Relaxed structures: I41/a ZrGeO4(112) on R-3m RbDyO2(0001)

1 cell of ZrGeO4(112) on 4 of RbDyO2(0001), with [11-1] along [1-100]; the film is strained by +0.7% and −4.7% in the plane and +2.1% along its normal. The learned potential PET-MAD placed the film on the substrate, for up to three pairs of terminations. DFT then relaxed up to 6 Å on each side of the interface, with the rest of the substrate held and the rest of the film rigid, and the same atoms of each slab alone.

The interface (12 Dy, 14 Ge, 80 O, 12 Rb and 14 Zr atoms), relaxed in r2SCAN+rVV10:
132
Lattice="-5.1997 -3.002 0 3.4664 -6.0041 0 0 0 56" pbc="T T F"
Rb -0.13 -6.082 7.361
Rb -1.863 -3.079 7.361
O 1.664 -7.042 9.197
O -0.069 -4.04 9.197
O -1.693 -6.978 9.307
O -3.426 -3.976 9.307
Dy 1.74 -4.997 10.291
Dy 0.006 -1.995 10.291
Dy -0.016 -8.012 10.439
Dy -1.749 -5.01 10.439
O 3.427 -6.025 11.507
O 1.693 -3.023 11.507
O 0.02 -5.989 11.56
O -1.713 -2.987 11.56
Rb -1.733 -7.005 13.606
Rb -3.466 -4.003 13.606
Rb 0 -4.003 13.606
Rb -1.733 -1.001 13.606
O -1.733 -5.003 15.699
O 1.733 -5.003 15.699
O -3.466 -2.001 15.699
O 0 -2.001 15.699
Dy 0 -6.004 16.844
Dy -1.733 -3.002 16.844
Dy 1.733 -3.002 16.844
Dy 0 0 16.844
O -1.733 -7.005 17.988
O -3.466 -4.003 17.988
O 0 -4.003 17.988
O -1.733 -1.001 17.988
Rb -1.733 -5.003 20.082
Rb 1.733 -5.003 20.082
Rb -3.466 -2.001 20.082
Rb 0 -2.001 20.082
O -0.025 -6.03 22.134
O -1.756 -3.026 22.133
O -3.429 -6 22.186
O -5.167 -2.99 22.186
Dy 0.012 -4.011 23.253
Dy -1.724 -1.006 23.258
Dy -1.746 -7.025 23.393
Dy -3.472 -4.018 23.396
O 1.68 -5.045 24.38
O -0.037 -2.036 24.355
O -1.669 -4.983 24.464
O -3.401 -1.978 24.465
Rb -1.56 -2.949 26.332
Rb 0.038 -5.994 26.354
O -2.945 -2.081 28.743
O -1.636 -4.482 29.051
O 1.249 -4.729 29.322
O -0.111 -2.1 29.439
Zr -3.518 -3.785 29.83
Ge -0.207 -3.847 29.838
O -1.846 -8.684 29.909
Zr 1.509 -6.894 29.927
Ge -2.156 -6.973 30.229
O -0.493 -6.445 30.697
O -3.139 -5.627 30.811
O -2.261 -2.713 31.107
O -0.001 -4.042 31.632
O 1.595 -6.387 32.044
O -4.369 -3.911 32.069
O -2.189 -7.225 32.403
Zr -0.403 -5.902 32.773
Zr 1.266 -2.871 32.847
Ge 3.073 -5.944 32.872
Ge -2.226 -2.932 32.851
O -2.133 -4.672 33.108
O 0.051 -7.856 33.591
O -0.72 -2.435 33.626
O 0.922 -4.768 33.989
O -0.219 -0.138 34.602
O -1.154 -6.059 35.008
O 1.385 -2.452 34.974
O -2.381 -3.254 35.563
Ge 1.061 -5.004 35.74
Zr -0.631 -2.016 35.746
Zr -0.634 -7.993 35.8
Ge -2.325 -5.005 35.806
O 1.115 -6.756 35.983
O -0.114 -3.954 36.537
O 2.548 -4.556 36.573
O -4.516 -3.867 36.944
O -2.133 -5.246 37.547
O -0.529 -7.56 37.919
O -1.334 -2.161 37.953
O 0.905 -5.36 38.508
Zr -2.545 -7.124 38.691
Ge -4.319 -4.108 38.685
Zr -0.815 -4.095 38.745
Ge 0.961 -7.111 38.751
O 0.934 -2.858 38.928
O 3.171 -6.06 39.482
O -2.832 -3.66 39.518
O -1.23 -5.972 39.889
O -2.313 -1.348 40.492
O 1.951 -4.267 40.898
O -0.709 -3.661 40.864
O 0.725 -1.462 41.453
Ge -1.034 -6.214 41.63
Zr -2.725 -3.226 41.636
Zr 2.471 -6.2 41.69
Ge 0.78 -3.212 41.696
O -0.98 -7.966 41.873
O -2.209 -5.164 42.427
O 0.454 -5.766 42.463
O -1.411 -2.074 42.834
O 0.962 -3.459 43.435
O 2.548 -5.769 43.81
O -3.437 -3.363 43.84
O -1.163 -6.562 44.367
Ge -1.153 -8.306 44.607
Zr -2.924 -5.315 44.611
Zr 0.587 -5.324 44.607
Ge -1.21 -2.338 44.565
O -1.161 -4.082 44.8
O 0.248 -1.885 45.425
O 1.091 -7.348 45.45
O 1.921 -4.146 45.82
O -1.077 -8.507 46.346
O -2.885 -4.698 46.642
O -0.044 -5.462 46.688
Zr 0.333 -7.535 47.538
Ge -1.356 -4.63 47.475
Ge 2.118 -4.356 47.614
Zr 0.392 -1.416 47.571
O -1.385 -2.827 47.675
O 2.072 -6.131 48.01
O -1.577 -6.434 48.256
O 0.924 -3.33 48.344
O -3.84 -3.045 48.655

The strained slab of I41/a ZrGeO4(112) alone (14 Ge, 56 O and 14 Zr atoms), relaxed in r2SCAN+rVV10:
84
Lattice="-5.1997 -3.002 0 3.4664 -6.0041 0 0 0 33.6" pbc="T T F"
O -2.889 -2.124 6.833
O -1.578 -4.493 7.189
O 1.35 -4.705 7.513
O -0.06 -2.105 7.574
Ge -0.157 -3.851 7.938
Zr -3.444 -3.812 7.887
O -1.785 -8.706 8.01
Zr 1.538 -6.933 7.985
Ge -2.164 -7.06 8.464
O -0.487 -6.469 8.79
O -3.086 -5.64 8.934
O -2.241 -2.724 9.209
O 0.03 -4.053 9.747
O 1.613 -6.404 10.13
O -4.322 -3.921 10.213
O -2.17 -7.27 10.492
Zr -0.374 -5.915 10.864
Ge -2.224 -2.953 10.949
Ge 3.078 -5.998 10.981
Zr 1.279 -2.879 10.952
O -2.1 -4.691 11.228
O 0.08 -7.855 11.709
O -0.712 -2.439 11.729
O 0.948 -4.784 12.097
O -0.202 -0.152 12.71
O -1.136 -6.074 13.115
O 1.402 -2.466 13.082
O -2.363 -3.268 13.67
Ge 1.078 -5.018 13.847
Zr -0.617 -8.007 13.908
Ge -2.307 -5.019 13.913
Zr -0.614 -2.03 13.853
O 1.132 -6.77 14.09
O -0.097 -3.968 14.645
O 2.566 -4.57 14.68
O -4.498 -3.881 15.051
O -2.115 -5.26 15.655
O -0.511 -7.574 16.027
O -1.317 -2.175 16.06
O 0.922 -5.374 16.615
Zr -2.527 -7.138 16.798
Ge -4.302 -4.122 16.792
Ge 0.978 -7.125 16.858
Zr -0.798 -4.109 16.853
O 0.952 -2.872 17.035
O 3.189 -6.074 17.59
O -2.815 -3.674 17.625
O -1.213 -5.986 17.996
O -2.296 -1.362 18.6
O 1.969 -4.281 19.005
O -0.692 -3.675 18.972
O 0.742 -1.476 19.56
Ge -1.016 -6.228 19.737
Zr -2.708 -3.24 19.743
Zr 2.488 -6.214 19.798
Ge 0.798 -3.226 19.803
O -0.962 -7.98 19.98
O -2.192 -5.178 20.535
O 0.471 -5.78 20.57
O -1.393 -2.088 20.941
O 0.98 -3.473 21.542
O 2.566 -5.784 21.917
O -3.42 -3.377 21.947
O -1.146 -6.576 22.475
Ge -1.136 -8.319 22.714
Zr -2.906 -5.329 22.718
Zr 0.605 -5.338 22.715
Ge -1.193 -2.352 22.673
O -1.143 -4.096 22.907
O 0.266 -1.899 23.532
O 1.109 -7.362 23.558
O 1.938 -4.16 23.928
O -1.059 -8.521 24.453
O -2.868 -4.712 24.75
O -0.026 -5.476 24.795
Zr 0.35 -7.548 25.645
Ge -1.338 -4.644 25.582
Ge 2.136 -4.37 25.721
Zr 0.409 -1.43 25.678
O -1.368 -2.841 25.782
O 2.089 -6.145 26.117
O -1.56 -6.447 26.364
O 0.942 -3.345 26.451
O -3.822 -3.059 26.762
